Relaxed structures from a DFT study of Si on Hf's site in HfSiO4 (I41/amd)

They can include metastable forms, forms that only their symmetry keeps from distorting, and reference structures, such as a clean host or a free molecule. Many lattices were held, and may come from another functional. Learned potentials proposed many of the starting structures, and made any amorphous part.

A supercell with the defect (29 Hf, 120 O and 31 Si atoms, charge +2, net moment 2 μB), relaxed in HSE06:
180
Lattice="9.8718 3.2906 8.9562 3.2906 -9.8718 -8.9562 -3.2906 9.8718 -8.9562" pbc="T T T"
O 0.122 0.437 -16.739
Si 0.197 1.659 -15.668
O 1.268 -1.603 -15.22
O 1.55 1.745 -14.673
O 3.303 -0.407 -13.706
O 0.025 3.708 -13.101
Si 3.289 -1.743 -12.63
Hf 0.032 1.65 -12.627
O 2.08 -4.939 -12.284
O 2.033 1.617 -12.15
O 4.593 1.48 -12.012
O 2.067 -1.659 -11.596
O 4.515 -1.666 -11.602
Si 3.293 -4.944 -11.201
Hf 0.006 4.922 -11.205
Si 3.199 1.6 -11.097
O -0.037 0.417 -10.751
O 6.545 0.459 -10.77
O -0.034 2.852 -10.76
O 6.621 2.875 -10.773
O 3.287 -6.154 -10.117
O 3.28 -3.726 -10.119
O 3.282 2.831 -10.055
O 3.275 0.39 -10.038
Hf 3.278 -8.228 -9.72
Si -0.018 1.637 -9.678
Si 6.578 1.676 -9.676
Hf 3.293 4.914 -9.707
Hf 3.28 -1.672 -9.643
O 1.19 -1.657 -9.271
O 5.365 -1.638 -9.287
O -1.207 4.939 -9.291
O 1.223 4.936 -9.307
O 5.377 4.942 -9.29
O 5.364 -4.883 -8.649
O 1.202 1.633 -8.604
O 7.804 1.649 -8.614
O 5.37 1.673 -8.599
O -1.198 8.253 -8.619
Hf 3.281 -4.948 -8.216
Si 6.582 -1.596 -8.215
Hf 3.287 1.646 -8.162
Si 0.012 4.933 -8.22
Si 6.598 4.943 -8.209
O 3.389 -7.012 -7.803
O 3.287 -2.87 -7.787
O 3.287 -0.445 -7.762
O 3.302 3.737 -7.789
O 3.283 6.17 -7.791
O 6.581 -2.811 -7.123
O 6.579 -0.408 -7.116
O 0.012 3.728 -7.128
O 6.629 3.736 -7.117
O 6.618 6.148 -7.116
O 0.015 6.156 -7.14
Hf 6.574 -4.816 -6.791
Hf 0.002 8.196 -6.766
Si 3.279 -1.663 -6.693
Hf -0.02 1.642 -6.715
Hf 6.597 1.655 -6.704
Si 3.313 4.953 -6.712
O 4.519 -4.953 -6.315
O 2.085 -4.945 -6.309
O 2.069 1.642 -6.301
O 4.51 1.653 -6.297
O 8.696 1.662 -6.311
O 4.476 8.249 -6.314
O 2.025 8.279 -6.255
Si 6.56 -7.832 -5.85
O 2.051 -1.666 -5.628
O 4.498 -1.673 -5.619
O 8.656 -1.65 -5.636
O 2.098 4.948 -5.629
O 4.539 4.948 -5.638
O 8.878 4.93 -5.606
Si 3.301 -4.95 -5.228
Hf 6.582 -1.652 -5.199
Si 3.289 1.644 -5.229
Si 9.893 1.661 -5.211
Hf 0.01 4.908 -5.228
Hf 6.635 4.937 -5.233
Si 3.28 8.256 -5.215
O 6.585 -6.371 -4.901
O 6.576 -3.862 -4.84
O -0.041 0.415 -4.821
O 6.597 0.422 -4.814
O -0.017 2.845 -4.825
O 6.618 2.855 -4.822
O -0.003 7.011 -4.828
O 6.596 7.013 -4.817
O 3.288 0.424 -4.157
O 3.289 2.86 -4.151
O 3.296 -3.738 -4.144
O 9.851 -3.73 -4.142
O 9.872 0.438 -4.142
O 9.924 2.872 -4.128
O 3.3 7.035 -4.146
O 3.26 9.47 -4.13
Si 6.575 -5.11 -3.785
Hf 3.285 -1.662 -3.733
Hf 9.875 -1.644 -3.738
Si -0.024 1.632 -3.743
Si 6.594 1.641 -3.739
Hf 3.31 4.946 -3.749
Si 6.585 8.225 -3.731
O 5.374 -1.666 -3.327
O 7.79 -1.674 -3.332
O 1.203 -1.646 -3.333
O 1.216 4.936 -3.327
O 5.39 4.93 -3.338
O 7.813 4.931 -3.336
O 5.372 -5.061 -2.694
O 7.785 -5.074 -2.693
O 1.196 1.637 -2.677
O 5.374 1.644 -2.674
O 5.369 8.237 -2.651
O 7.8 8.226 -2.654
O 7.799 1.641 -2.649
Hf 3.284 1.644 -2.304
Hf 9.859 -4.923 -2.246
Si 6.584 -1.667 -2.239
Hf 9.853 1.639 -2.227
Si 6.596 4.933 -2.248
Hf 3.305 8.222 -2.239
O 3.29 -0.439 -1.851
O 3.298 6.162 -1.859
O 3.298 -2.868 -1.829
O 9.863 -2.859 -1.829
O 9.862 -0.434 -1.829
O 3.293 3.725 -1.837
O 6.58 -2.888 -1.17
O 6.593 -0.45 -1.154
O 6.59 3.721 -1.158
O 6.593 6.15 -1.168
O 6.589 10.306 -1.155
Si 3.295 -1.644 -0.765
Hf 6.573 1.643 -0.759
Si 3.287 4.954 -0.778
Si 9.866 -1.646 -0.745
Hf 6.596 8.226 -0.746
O 2.067 1.621 -0.409
O 4.5 1.614 -0.414
O 11.102 -4.927 -0.329
O 8.622 1.629 -0.315
O 4.503 8.259 -0.34
O 4.496 -1.623 0.339
O 8.654 -1.647 0.341
O 11.079 -1.644 0.339
O 4.495 4.993 0.311
O 8.644 4.929 0.36
Si 3.285 1.625 0.617
Hf 6.587 -1.637 0.745
Hf 6.571 4.942 0.741
Hf 6.584 11.528 0.748
Si 9.839 1.637 0.756
O 6.433 0.439 1.187
O 6.438 2.863 1.167
O 6.569 7.022 1.151
O 6.603 9.457 1.169
O 3.295 2.925 1.66
O 9.827 0.432 1.849
O 9.824 2.844 1.846
O 3.293 0.577 1.871
Hf 9.87 -1.65 2.247
Si 6.583 8.233 2.239
Si 6.351 1.661 2.258
O 5.335 4.936 2.641
O 7.766 4.932 2.647
O 7.568 1.646 3.344
O 5.007 1.734 3.3
O 7.799 8.225 3.32
Hf 9.849 1.637 3.713
Si 6.552 4.935 3.725
O 9.85 -0.432 4.141
O 6.538 3.71 4.803
Hf 6.643 1.669 5.269
O 8.659 1.633 5.628
O 8.637 4.927 6.296
Si 9.881 1.643 6.719
O 9.856 2.858 7.797
